Relaxed structures from a DFT study of interstitial H at the 1/2⟨111⟩ edge dislocation in Nb (Im-3m)

They can include metastable forms and reference structures, such as a clean host or a free molecule. Learned potentials proposed many of the starting structures, and made any amorphous part.

The defect in the dipole's cell (HNb414), relaxed in PBEsol with the first 233 atoms held:
415
Lattice="32.6508 0 0 0.5205 27.8185 -2.6723 0 0 8.0168" pbc="T T T"
Nb 3.41 17.716 -1.375
Nb 6.192 17.789 -1.361
Nb 11.879 22.409 -1.353
Nb 14.924 26.809 -1.356
Nb 11.954 26.943 -1.353
Nb 9.033 27.004 -1.351
Nb 14.547 17.658 -1.321
Nb 8.995 17.804 -1.336
Nb 11.789 17.762 -1.32
Nb 6.155 22.422 -1.344
Nb 9.017 22.437 -1.348
Nb 3.171 26.859 -1.346
Nb 6.121 26.969 -1.348
Nb 3.302 5.685 -0.053
Nb 6.39 5.885 -0.086
Nb 15.481 1.141 0.003
Nb 3.584 1.307 -0.032
Nb 12.477 1.31 0.004
Nb 6.557 1.438 -0.029
Nb 9.505 1.443 -0.002
Nb 21.5 5.403 -0.008
Nb 18.624 5.462 0.002
Nb 30.104 5.469 -0.021
Nb 0.351 5.561 -0.037
Nb 15.724 5.557 0.021
Nb 12.765 5.692 0.037
Nb 21.573 10.046 -0.038
Nb 24.371 10.016 -0.019
Nb 27.172 10.042 0.006
Nb 18.805 10.137 -0.041
Nb 29.946 10.129 0.016
Nb 16.091 10.279 -0.03
Nb 32.67 10.267 0.012
Nb 2.693 10.448 0
Nb 13.425 10.468 -0.014
Nb 5.356 10.669 -0.003
Nb 10.761 10.688 -0.009
Nb 8.059 10.792 -0.005
Nb 16.256 15.135 0.001
Nb 2.559 15.285 -0.034
Nb 13.566 15.306 0.016
Nb 5.293 15.411 -0.029
Nb 10.831 15.423 0.014
Nb 8.061 15.461 -0.008
Nb 5.227 20.105 -0.019
Nb 8.063 20.132 -0.009
Nb 10.899 20.116 -0.001
Nb 13.72 20.061 -0.001
Nb 13.863 24.626 -0.031
Nb 5.172 24.683 -0.001
Nb 8.065 24.728 -0.011
Nb 10.952 24.707 -0.021
Nb 9.659 5.895 0.06
Nb 4.67 8.166 1.25
Nb 7.227 8.385 1.241
Nb 17.57 3.249 1.349
Nb 32.135 3.3 1.299
Nb 2.482 3.455 1.286
Nb 5.515 3.633 1.29
Nb 8.533 3.694 1.328
Nb 20.587 7.726 1.312
Nb 23.418 7.691 1.316
Nb 26.255 7.699 1.328
Nb 29.085 7.746 1.334
Nb 17.778 7.8 1.318
Nb 31.895 7.833 1.331
Nb 15.009 7.916 1.344
Nb 2.006 7.959 1.305
Nb 17.977 12.588 1.302
Nb 31.684 12.628 1.341
Nb 1.711 12.812 1.332
Nb 15.299 12.77 1.318
Nb 4.395 12.996 1.317
Nb 12.624 12.958 1.338
Nb 7.131 13.103 1.322
Nb 9.905 13.091 1.343
Nb 4.333 17.747 1.3
Nb 7.125 17.8 1.319
Nb 9.928 17.796 1.343
Nb 4.239 22.39 1.33
Nb 7.11 22.431 1.327
Nb 9.97 22.432 1.323
Nb 12.837 22.391 1.317
Nb 4.16 26.903 1.324
Nb 12.938 26.906 1.319
Nb 7.095 26.991 1.324
Nb 10.002 26.994 1.32
Nb 14.587 3.4 1.363
Nb 11.556 3.588 1.361
Nb 12.324 8.103 1.392
Nb 9.76 8.363 1.449
Nb 12.713 17.734 1.354
Nb 1.583 1.199 2.643
Nb 4.579 1.356 2.639
Nb 7.54 1.46 2.65
Nb 31.067 5.497 2.647
Nb 1.327 5.598 2.631
Nb 4.307 5.744 2.611
Nb 7.445 5.911 2.619
Nb 22.504 10.029 2.639
Nb 19.723 10.1 2.63
Nb 16.988 10.227 2.637
Nb 3.465 15.334 2.638
Nb 6.213 15.436 2.649
Nb 11.918 24.685 2.648
Nb 13.477 1.254 2.675
Nb 10.491 1.409 2.674
Nb 19.585 5.438 2.669
Nb 28.182 5.424 2.655
Nb 16.697 5.521 2.687
Nb 13.761 5.641 2.702
Nb 10.708 5.841 2.738
Nb 25.306 10.019 2.662
Nb 28.101 10.064 2.683
Nb 30.86 10.171 2.688
Nb 0.913 10.322 2.68
Nb 14.311 10.4 2.653
Nb 3.578 10.52 2.668
Nb 11.655 10.622 2.663
Nb 6.257 10.727 2.669
Nb 8.96 10.781 2.669
Nb 14.467 15.253 2.684
Nb 11.748 15.392 2.689
Nb 8.987 15.458 2.673
Nb 6.172 20.118 2.656
Nb 9.008 20.131 2.667
Nb 11.842 20.102 2.672
Nb 6.139 24.705 2.668
Nb 9.026 24.729 2.659
Nb 5.519 8.267 3.889
Nb 0.478 3.348 3.967
Nb 15.587 3.345 4.031
Nb 3.492 3.516 3.958
Nb 12.568 3.525 4.036
Nb 6.523 3.672 3.973
Nb 9.539 3.677 4.014
Nb 21.529 7.71 3.985
Nb 24.364 7.689 3.992
Nb 27.2 7.711 4.003
Nb 18.711 7.77 3.987
Nb 30.025 7.771 4.008
Nb 0.172 7.871 3.996
Nb 15.926 7.873 4.006
Nb 2.905 8.016 3.965
Nb 13.208 8.029 4.043
Nb 8.07 8.384 3.988
Nb 18.876 12.534 3.97
Nb 16.19 12.708 3.986
Nb 32.579 12.689 4.011
Nb 2.602 12.876 4
Nb 13.518 12.897 4.004
Nb 5.299 13.046 3.986
Nb 8.057 13.111 4.001
Nb 10.819 13.059 4.019
Nb 13.632 17.699 4.026
Nb 5.261 17.772 3.977
Nb 8.06 17.805 4
Nb 10.86 17.782 4.021
Nb 5.198 22.408 4.001
Nb 8.063 22.436 3.999
Nb 10.923 22.423 3.994
Nb 13.797 22.369 3.985
Nb 5.144 26.94 3.997
Nb 13.928 26.86 3.991
Nb 8.065 27.003 3.995
Nb 10.976 26.972 3.992
Nb 10.613 8.295 4.126
Nb 14.479 1.197 5.348
Nb 2.585 1.254 5.315
Nb 5.571 1.402 5.312
Nb 11.483 1.362 5.349
Nb 8.523 1.462 5.334
Nb 20.543 5.418 5.339
Nb 29.142 5.445 5.326
Nb 32.032 5.528 5.313
Nb 2.31 5.639 5.299
Nb 5.342 5.82 5.266
Nb 23.437 10.02 5.318
Nb 26.24 10.027 5.343
Nb 20.645 10.069 5.304
Nb 17.893 10.18 5.306
Nb 15.199 10.337 5.321
Nb 1.804 10.383 5.349
Nb 12.541 10.544 5.335
Nb 4.464 10.599 5.34
Nb 9.86 10.743 5.339
Nb 7.158 10.771 5.339
Nb 1.658 15.23 5.313
Nb 4.376 15.377 5.312
Nb 7.136 15.454 5.328
Nb 4.285 20.088 5.324
Nb 7.117 20.128 5.332
Nb 9.954 20.126 5.343
Nb 12.782 20.083 5.344
Nb 4.203 24.656 5.346
Nb 7.102 24.72 5.337
Nb 9.988 24.722 5.328
Nb 12.888 24.658 5.317
Nb 17.661 5.49 5.352
Nb 14.746 5.596 5.37
Nb 11.752 5.76 5.393
Nb 8.58 5.912 5.356
Nb 29.026 10.093 5.359
Nb 31.768 10.217 5.36
Nb 15.363 15.196 5.351
Nb 9.91 15.445 5.353
Nb 12.66 15.353 5.362
Nb 1.477 3.4 6.634
Nb 4.504 3.579 6.631
Nb 3.794 8.084 6.621
Nb 6.368 8.347 6.551
Nb 19.78 12.485 6.64
Nb 16.581 3.294 6.699
Nb 13.58 3.459 6.709
Nb 10.547 3.64 6.699
Nb 7.53 3.692 6.659
Nb 19.647 7.746 6.658
Nb 22.473 7.699 6.658
Nb 25.31 7.691 6.669
Nb 28.143 7.726 6.677
Nb 16.848 7.834 6.669
Nb 30.961 7.8 6.679
Nb 1.093 7.912 6.66
Nb 14.101 7.968 6.701
Nb 8.903 8.386 6.742
Nb 17.082 12.647 6.652
Nb 0.82 12.751 6.68
Nb 14.409 12.833 6.669
Nb 3.497 12.938 6.667
Nb 11.725 13.014 6.689
Nb 6.211 13.083 6.66
Nb 8.982 13.107 6.681
Nb 11.458 8.194 6.768
Nb 25.287 17.024 -1.357
Nb 27.986 17.191 -1.361
Nb 30.645 17.415 -1.366
Nb 0.675 17.586 -1.376
Nb 23.657 21.889 -1.359
Nb 20.61 22.091 -1.39
Nb 17.663 22.24 -1.379
Nb 14.759 22.342 -1.364
Nb 23.886 26.379 -1.354
Nb 20.925 26.481 -1.363
Nb 17.925 26.648 -1.362
Nb 22.582 17.094 -1.349
Nb 19.907 17.308 -1.347
Nb 17.248 17.505 -1.332
Nb 27.106 21.965 -1.262
Nb 30.117 22.165 -1.31
Nb 33.04 22.282 -1.329
Nb 3.279 22.369 -1.341
Nb 26.835 26.402 -1.331
Nb 29.823 26.55 -1.328
Nb 32.829 26.712 -1.335
Nb 21.852 19.563 -0.119
Nb 24.355 0.825 -0.01
Nb 21.438 0.863 -0.007
Nb 27.273 0.871 -0.011
Nb 18.48 0.981 -0.004
Nb 30.234 0.994 -0.015
Nb 0.582 1.146 -0.026
Nb 24.361 5.386 -0.013
Nb 27.225 5.408 -0.016
Nb 24.376 14.704 -0.02
Nb 21.62 14.777 -0.034
Nb 27.142 14.756 -0.001
Nb 18.927 14.948 -0.015
Nb 29.845 14.922 -0.014
Nb 32.518 15.11 -0.026
Nb 24.404 19.421 -0.039
Nb 19.235 19.815 -0.043
Nb 29.544 19.786 0.017
Nb 32.268 19.935 -0.012
Nb 2.406 20.041 -0.024
Nb 16.508 19.96 -0.014
Nb 25.881 24.148 0.015
Nb 22.854 24.15 -0.028
Nb 19.824 24.326 -0.048
Nb 28.914 24.281 0.028
Nb 16.818 24.498 -0.043
Nb 31.935 24.459 0.021
Nb 2.251 24.591 0.006
Nb 26.948 19.516 0.093
Nb 20.5 3.147 1.339
Nb 23.396 3.096 1.327
Nb 26.283 3.112 1.319
Nb 29.188 3.184 1.31
Nb 20.689 12.442 1.294
Nb 23.447 12.364 1.308
Nb 26.223 12.374 1.333
Nb 28.976 12.469 1.346
Nb 23.483 17.044 1.321
Nb 26.188 17.067 1.309
Nb 20.792 17.229 1.324
Nb 28.873 17.272 1.313
Nb 18.137 17.444 1.337
Nb 31.534 17.478 1.303
Nb 1.58 17.634 1.296
Nb 15.454 17.611 1.349
Nb 24.909 21.902 1.327
Nb 21.651 22.009 1.268
Nb 18.636 22.197 1.292
Nb 1.356 22.314 1.34
Nb 15.719 22.311 1.303
Nb 21.917 26.43 1.31
Nb 24.873 26.355 1.332
Nb 27.83 26.446 1.347
Nb 18.925 26.591 1.31
Nb 30.825 26.605 1.342
Nb 1.178 26.764 1.333
Nb 15.921 26.758 1.313
Nb 28.108 22.048 1.382
Nb 31.097 22.21 1.355
Nb 22.705 19.479 2.532
Nb 22.53 14.736 2.639
Nb 0.761 15.171 2.643
Nb 20.128 19.748 2.614
Nb 3.345 20.066 2.65
Nb 20.837 24.259 2.626
Nb 17.811 24.446 2.625
Nb 14.84 24.589 2.638
Nb 22.416 0.835 2.665
Nb 25.324 0.823 2.662
Nb 19.474 0.932 2.667
Nb 28.252 0.903 2.659
Nb 31.23 1.042 2.653
Nb 16.483 1.087 2.673
Nb 22.454 5.392 2.662
Nb 25.314 5.388 2.658
Nb 25.302 14.708 2.659
Nb 28.048 14.804 2.669
Nb 19.82 14.886 2.65
Nb 30.736 14.986 2.652
Nb 17.147 15.073 2.668
Nb 25.242 19.414 2.707
Nb 27.795 19.616 2.733
Nb 30.441 19.843 2.679
Nb 17.426 19.919 2.65
Nb 0.541 19.974 2.655
Nb 14.652 20.032 2.67
Nb 23.867 24.13 2.654
Nb 26.888 24.168 2.685
Nb 29.926 24.348 2.698
Nb 32.929 24.508 2.688
Nb 3.229 24.627 2.676
Nb 22.697 21.94 3.915
Nb 21.468 3.122 4.008
Nb 24.357 3.093 3.997
Nb 27.247 3.129 3.986
Nb 18.552 3.209 4.017
Nb 30.165 3.218 3.979
Nb 21.605 12.407 3.969
Nb 24.372 12.357 3.989
Nb 27.145 12.397 4.012
Nb 29.884 12.517 4.018
Nb 24.384 17.019 3.99
Nb 27.092 17.122 3.982
Nb 21.681 17.156 3.997
Nb 29.758 17.346 3.984
Nb 19.026 17.381 4.004
Nb 32.427 17.535 3.972
Nb 16.355 17.561 4.018
Nb 2.493 17.678 3.968
Nb 26.028 21.902 4.003
Nb 29.114 22.117 4.032
Nb 19.629 22.152 3.951
Nb 32.069 22.248 4.02
Nb 2.317 22.343 4.007
Nb 16.688 22.278 3.969
Nb 22.908 26.395 3.986
Nb 25.857 26.387 4.01
Nb 19.929 26.535 3.982
Nb 28.828 26.498 4.019
Nb 16.923 26.702 3.984
Nb 31.826 26.658 4.013
Nb 2.176 26.813 4.001
Nb 23.561 19.418 5.234
Nb 23.385 0.822 5.337
Nb 26.296 0.844 5.334
Nb 20.458 0.894 5.339
Nb 29.24 0.947 5.331
Nb 17.483 1.032 5.343
Nb 32.23 1.095 5.322
Nb 23.407 5.387 5.333
Nb 26.268 5.396 5.329
Nb 23.45 14.713 5.317
Nb 26.227 14.722 5.339
Nb 20.717 14.827 5.316
Nb 28.95 14.859 5.336
Nb 18.037 15.012 5.335
Nb 31.627 15.048 5.321
Nb 21.012 19.675 5.262
Nb 18.341 19.873 5.311
Nb 31.346 19.892 5.341
Nb 1.471 20.009 5.322
Nb 15.583 20 5.337
Nb 21.851 24.202 5.296
Nb 24.863 24.155 5.33
Nb 18.819 24.391 5.291
Nb 15.826 24.545 5.306
Nb 26.097 19.43 5.434
Nb 28.656 19.708 5.379
Nb 27.906 24.228 5.369
Nb 30.93 24.406 5.369
Nb 1.266 24.552 5.354
H 25.397 22.319 5.811
Nb 31.147 3.257 6.648
Nb 22.524 12.382 6.646
Nb 22.432 3.107 6.675
Nb 25.319 3.1 6.666
Nb 19.528 3.175 6.686
Nb 28.216 3.156 6.656
Nb 25.298 12.36 6.67
Nb 28.063 12.429 6.688
Nb 30.787 12.57 6.689

The defect in the dipole's cell (HNb414), relaxed in PBEsol with the first 232 atoms held:
415
Lattice="32.6508 0 0 0.5205 27.8185 -2.6723 0 0 8.0168" pbc="T T T"
Nb 3.41 17.716 -1.375
Nb 6.192 17.789 -1.361
Nb 11.879 22.409 -1.353
Nb 11.954 26.943 -1.353
Nb 9.033 27.004 -1.351
Nb 8.995 17.804 -1.336
Nb 11.789 17.762 -1.32
Nb 3.279 22.367 -1.34
Nb 6.155 22.422 -1.344
Nb 9.017 22.437 -1.348
Nb 3.171 26.859 -1.346
Nb 6.121 26.969 -1.348
Nb 3.302 5.685 -0.053
Nb 6.39 5.885 -0.086
Nb 0.581 1.146 -0.026
Nb 3.584 1.307 -0.032
Nb 12.477 1.31 0.004
Nb 6.557 1.438 -0.029
Nb 9.505 1.443 -0.002
Nb 21.5 5.403 -0.008
Nb 24.36 5.384 -0.013
Nb 27.224 5.407 -0.016
Nb 18.624 5.462 0.002
Nb 30.104 5.469 -0.021
Nb 0.351 5.561 -0.037
Nb 15.724 5.557 0.021
Nb 12.765 5.692 0.037
Nb 21.573 10.046 -0.038
Nb 27.172 10.042 0.006
Nb 18.805 10.137 -0.041
Nb 29.946 10.129 0.016
Nb 16.091 10.279 -0.03
Nb 32.67 10.267 0.012
Nb 2.693 10.448 0
Nb 13.425 10.468 -0.014
Nb 5.356 10.669 -0.003
Nb 10.761 10.688 -0.009
Nb 8.059 10.792 -0.005
Nb 2.559 15.285 -0.034
Nb 13.566 15.306 0.016
Nb 5.293 15.411 -0.029
Nb 10.831 15.423 0.014
Nb 8.061 15.461 -0.008
Nb 5.227 20.105 -0.019
Nb 8.063 20.132 -0.009
Nb 10.899 20.116 -0.001
Nb 5.172 24.683 -0.001
Nb 8.065 24.728 -0.011
Nb 10.952 24.707 -0.021
Nb 9.659 5.895 0.06
Nb 4.67 8.166 1.25
Nb 7.227 8.385 1.241
Nb 17.57 3.249 1.349
Nb 32.135 3.3 1.299
Nb 2.482 3.455 1.286
Nb 5.515 3.633 1.29
Nb 8.533 3.694 1.328
Nb 20.587 7.726 1.312
Nb 23.418 7.691 1.316
Nb 26.255 7.699 1.328
Nb 29.085 7.746 1.334
Nb 17.778 7.8 1.318
Nb 31.895 7.833 1.331
Nb 15.009 7.916 1.344
Nb 2.006 7.959 1.305
Nb 31.684 12.628 1.341
Nb 1.711 12.812 1.332
Nb 15.299 12.77 1.318
Nb 4.395 12.996 1.317
Nb 12.624 12.958 1.338
Nb 7.131 13.103 1.322
Nb 9.905 13.091 1.343
Nb 4.333 17.747 1.3
Nb 7.125 17.8 1.319
Nb 9.928 17.796 1.343
Nb 4.239 22.39 1.33
Nb 7.11 22.431 1.327
Nb 9.97 22.432 1.323
Nb 12.837 22.391 1.317
Nb 4.16 26.903 1.324
Nb 12.938 26.906 1.319
Nb 7.095 26.991 1.324
Nb 10.002 26.994 1.32
Nb 14.587 3.4 1.363
Nb 11.556 3.588 1.361
Nb 12.324 8.103 1.392
Nb 9.76 8.363 1.449
Nb 12.713 17.734 1.354
Nb 1.583 1.199 2.643
Nb 4.579 1.356 2.639
Nb 7.54 1.46 2.65
Nb 31.067 5.497 2.647
Nb 1.327 5.598 2.631
Nb 4.307 5.744 2.611
Nb 7.445 5.911 2.619
Nb 22.504 10.029 2.639
Nb 19.723 10.1 2.63
Nb 16.988 10.227 2.637
Nb 3.465 15.334 2.638
Nb 6.213 15.436 2.649
Nb 3.344 20.066 2.65
Nb 11.918 24.685 2.648
Nb 13.477 1.254 2.675
Nb 10.491 1.409 2.674
Nb 19.585 5.438 2.669
Nb 22.454 5.392 2.662
Nb 25.314 5.388 2.658
Nb 28.182 5.424 2.655
Nb 16.697 5.521 2.687
Nb 13.761 5.641 2.702
Nb 10.708 5.841 2.738
Nb 28.101 10.064 2.683
Nb 30.86 10.171 2.688
Nb 0.913 10.322 2.68
Nb 14.311 10.4 2.653
Nb 3.578 10.52 2.668
Nb 11.655 10.622 2.663
Nb 6.257 10.727 2.669
Nb 8.96 10.781 2.669
Nb 14.467 15.253 2.684
Nb 11.748 15.392 2.689
Nb 8.987 15.458 2.673
Nb 6.172 20.118 2.656
Nb 9.008 20.131 2.667
Nb 11.842 20.102 2.672
Nb 3.228 24.626 2.676
Nb 6.139 24.705 2.668
Nb 9.026 24.729 2.659
Nb 5.519 8.267 3.889
Nb 30.165 3.218 3.98
Nb 0.478 3.348 3.967
Nb 15.587 3.345 4.031
Nb 3.492 3.516 3.958
Nb 12.568 3.525 4.036
Nb 6.523 3.672 3.973
Nb 9.539 3.677 4.014
Nb 21.529 7.71 3.985
Nb 24.364 7.689 3.992
Nb 27.2 7.711 4.003
Nb 18.711 7.77 3.987
Nb 30.025 7.771 4.008
Nb 0.172 7.871 3.996
Nb 15.926 7.873 4.006
Nb 2.905 8.016 3.965
Nb 13.208 8.029 4.043
Nb 8.07 8.384 3.988
Nb 16.19 12.708 3.986
Nb 32.579 12.689 4.011
Nb 2.602 12.876 4
Nb 13.518 12.897 4.004
Nb 5.299 13.046 3.986
Nb 8.057 13.111 4.001
Nb 10.819 13.059 4.019
Nb 2.492 17.678 3.969
Nb 5.261 17.772 3.977
Nb 8.06 17.805 4
Nb 10.86 17.782 4.021
Nb 5.198 22.408 4.001
Nb 8.063 22.436 3.999
Nb 10.923 22.423 3.994
Nb 2.176 26.812 4.002
Nb 5.144 26.94 3.997
Nb 13.928 26.86 3.991
Nb 8.065 27.003 3.995
Nb 10.976 26.972 3.992
Nb 10.613 8.295 4.126
Nb 32.231 1.093 5.322
Nb 14.479 1.197 5.348
Nb 2.585 1.254 5.315
Nb 5.571 1.402 5.312
Nb 11.483 1.362 5.349
Nb 8.523 1.462 5.334
Nb 20.543 5.418 5.339
Nb 23.407 5.386 5.333
Nb 26.268 5.395 5.329
Nb 29.142 5.445 5.326
Nb 32.032 5.528 5.313
Nb 2.31 5.639 5.299
Nb 5.342 5.82 5.266
Nb 26.24 10.027 5.343
Nb 20.645 10.069 5.304
Nb 17.893 10.18 5.306
Nb 15.199 10.337 5.321
Nb 1.804 10.383 5.349
Nb 12.541 10.544 5.335
Nb 4.464 10.599 5.34
Nb 9.86 10.743 5.339
Nb 7.158 10.771 5.339
Nb 1.658 15.23 5.313
Nb 4.376 15.377 5.312
Nb 7.136 15.454 5.328
Nb 4.285 20.088 5.324
Nb 7.117 20.128 5.332
Nb 9.954 20.126 5.343
Nb 12.782 20.083 5.344
Nb 4.203 24.656 5.346
Nb 7.102 24.72 5.337
Nb 9.988 24.722 5.328
Nb 12.888 24.658 5.317
Nb 17.661 5.49 5.352
Nb 14.746 5.596 5.37
Nb 11.752 5.76 5.393
Nb 8.58 5.912 5.356
Nb 29.026 10.093 5.359
Nb 31.768 10.217 5.36
Nb 9.91 15.445 5.353
Nb 12.66 15.353 5.362
Nb 31.147 3.257 6.648
Nb 1.477 3.4 6.634
Nb 4.504 3.579 6.631
Nb 3.794 8.084 6.621
Nb 6.368 8.347 6.551
Nb 16.581 3.294 6.699
Nb 13.58 3.459 6.709
Nb 10.547 3.64 6.699
Nb 7.53 3.692 6.659
Nb 19.647 7.746 6.658
Nb 22.473 7.699 6.658
Nb 25.31 7.691 6.669
Nb 28.143 7.726 6.677
Nb 16.848 7.834 6.669
Nb 30.961 7.8 6.679
Nb 1.093 7.912 6.66
Nb 14.101 7.968 6.701
Nb 8.903 8.386 6.742
Nb 0.82 12.751 6.68
Nb 14.409 12.833 6.669
Nb 3.497 12.938 6.667
Nb 11.725 13.014 6.689
Nb 6.211 13.083 6.66
Nb 8.982 13.107 6.681
Nb 11.458 8.194 6.768
Nb 25.284 17.031 -1.359
Nb 22.579 17.084 -1.352
Nb 27.985 17.195 -1.36
Nb 30.644 17.416 -1.366
Nb 0.673 17.587 -1.376
Nb 20.641 22.085 -1.398
Nb 17.665 22.239 -1.381
Nb 14.758 22.342 -1.365
Nb 20.925 26.478 -1.364
Nb 17.924 26.646 -1.361
Nb 14.922 26.81 -1.356
Nb 19.903 17.302 -1.349
Nb 17.246 17.504 -1.334
Nb 14.546 17.657 -1.321
Nb 23.793 21.932 -1.316
Nb 27.062 21.978 -1.275
Nb 30.106 22.167 -1.311
Nb 33.039 22.281 -1.327
Nb 23.894 26.369 -1.349
Nb 26.841 26.409 -1.322
Nb 29.824 26.551 -1.326
Nb 32.828 26.71 -1.334
Nb 21.843 19.554 -0.133
Nb 19.234 19.813 -0.052
Nb 19.828 24.324 -0.051
Nb 24.355 0.821 -0.006
Nb 21.439 0.86 -0.005
Nb 27.272 0.872 -0.009
Nb 18.482 0.979 -0.004
Nb 30.234 0.993 -0.014
Nb 15.481 1.141 0.003
Nb 24.371 10.015 -0.019
Nb 24.377 14.706 -0.022
Nb 21.621 14.774 -0.035
Nb 27.141 14.76 -0.003
Nb 18.925 14.946 -0.017
Nb 29.844 14.923 -0.016
Nb 16.255 15.135 0.001
Nb 32.519 15.11 -0.026
Nb 24.39 19.429 -0.039
Nb 29.54 19.783 0.022
Nb 32.264 19.936 -0.01
Nb 2.406 20.04 -0.023
Nb 16.506 19.962 -0.017
Nb 13.718 20.06 -0.002
Nb 25.882 24.14 0.018
Nb 22.859 24.171 -0.014
Nb 28.916 24.285 0.029
Nb 16.817 24.497 -0.044
Nb 31.933 24.457 0.021
Nb 2.25 24.591 0.007
Nb 13.861 24.627 -0.031
Nb 26.937 19.527 0.098
Nb 21.671 22.01 1.236
Nb 20.5 3.145 1.34
Nb 23.395 3.095 1.328
Nb 26.282 3.112 1.319
Nb 29.188 3.184 1.31
Nb 20.69 12.441 1.293
Nb 23.448 12.364 1.307
Nb 26.223 12.376 1.333
Nb 28.976 12.47 1.345
Nb 17.976 12.588 1.302
Nb 23.48 17.047 1.315
Nb 26.189 17.07 1.307
Nb 20.789 17.226 1.322
Nb 28.873 17.275 1.312
Nb 18.135 17.444 1.333
Nb 31.533 17.479 1.303
Nb 1.58 17.635 1.296
Nb 15.453 17.612 1.348
Nb 18.643 22.198 1.281
Nb 1.354 22.314 1.34
Nb 15.72 22.312 1.301
Nb 21.919 26.43 1.313
Nb 24.877 26.361 1.339
Nb 18.926 26.591 1.311
Nb 30.825 26.605 1.344
Nb 1.178 26.763 1.334
Nb 15.922 26.757 1.314
Nb 24.931 21.908 1.372
Nb 28.103 22.054 1.378
Nb 31.092 22.209 1.355
Nb 27.833 26.452 1.35
Nb 22.699 19.477 2.528
Nb 22.53 14.735 2.637
Nb 19.819 14.884 2.648
Nb 0.761 15.172 2.643
Nb 20.128 19.751 2.603
Nb 17.428 19.921 2.645
Nb 20.838 24.258 2.622
Nb 17.813 24.446 2.623
Nb 14.841 24.588 2.638
Nb 22.415 0.836 2.667
Nb 25.324 0.828 2.665
Nb 19.473 0.933 2.667
Nb 28.253 0.905 2.663
Nb 31.231 1.042 2.654
Nb 16.483 1.087 2.673
Nb 25.305 10.018 2.662
Nb 25.303 14.71 2.658
Nb 28.049 14.806 2.667
Nb 30.736 14.986 2.652
Nb 17.146 15.074 2.667
Nb 25.236 19.404 2.702
Nb 27.785 19.625 2.739
Nb 30.436 19.844 2.681
Nb 0.538 19.975 2.655
Nb 14.653 20.033 2.67
Nb 23.867 24.14 2.664
Nb 26.897 24.176 2.697
Nb 29.928 24.348 2.701
Nb 32.927 24.506 2.688
Nb 22.664 21.955 3.908
Nb 19.63 22.15 3.946
Nb 21.468 3.121 4.008
Nb 24.357 3.094 3.998
Nb 27.247 3.131 3.988
Nb 18.552 3.209 4.018
Nb 21.604 12.406 3.968
Nb 24.373 12.357 3.988
Nb 27.145 12.398 4.011
Nb 18.875 12.534 3.969
Nb 29.884 12.518 4.018
Nb 24.382 17.016 3.984
Nb 27.093 17.123 3.981
Nb 21.682 17.151 3.994
Nb 29.757 17.347 3.982
Nb 19.021 17.377 4
Nb 32.425 17.535 3.972
Nb 16.353 17.561 4.015
Nb 13.631 17.699 4.025
Nb 29.118 22.119 4.037
Nb 32.068 22.247 4.023
Nb 2.317 22.342 4.007
Nb 16.692 22.278 3.968
Nb 13.796 22.368 3.985
Nb 22.908 26.389 3.99
Nb 25.855 26.379 4.023
Nb 19.927 26.534 3.983
Nb 28.825 26.498 4.021
Nb 16.922 26.702 3.984
Nb 31.826 26.658 4.014
Nb 26.039 21.921 4.052
H 24.26 21.302 4.904
Nb 23.558 19.416 5.229
Nb 21 19.655 5.248
Nb 23.387 0.821 5.338
Nb 26.296 0.845 5.336
Nb 20.459 0.892 5.34
Nb 29.24 0.947 5.334
Nb 17.483 1.032 5.343
Nb 23.436 10.018 5.317
Nb 23.451 14.711 5.315
Nb 26.228 14.723 5.338
Nb 20.715 14.823 5.314
Nb 28.95 14.86 5.335
Nb 18.035 15.009 5.334
Nb 31.627 15.048 5.321
Nb 18.341 19.87 5.305
Nb 31.346 19.892 5.344
Nb 1.47 20.01 5.323
Nb 15.584 20 5.336
Nb 21.855 24.201 5.304
Nb 18.821 24.386 5.294
Nb 15.828 24.545 5.307
Nb 15.362 15.196 5.35
Nb 26.106 19.433 5.443
Nb 28.656 19.71 5.385
Nb 24.877 24.143 5.353
Nb 27.902 24.224 5.375
Nb 30.932 24.405 5.372
Nb 1.266 24.55 5.355
Nb 22.525 12.38 6.645
Nb 19.779 12.483 6.639
Nb 22.432 3.104 6.676
Nb 25.318 3.099 6.667
Nb 19.529 3.174 6.687
Nb 28.216 3.156 6.658
Nb 25.299 12.361 6.669
Nb 28.063 12.43 6.688
Nb 17.081 12.646 6.652
Nb 30.786 12.57 6.689
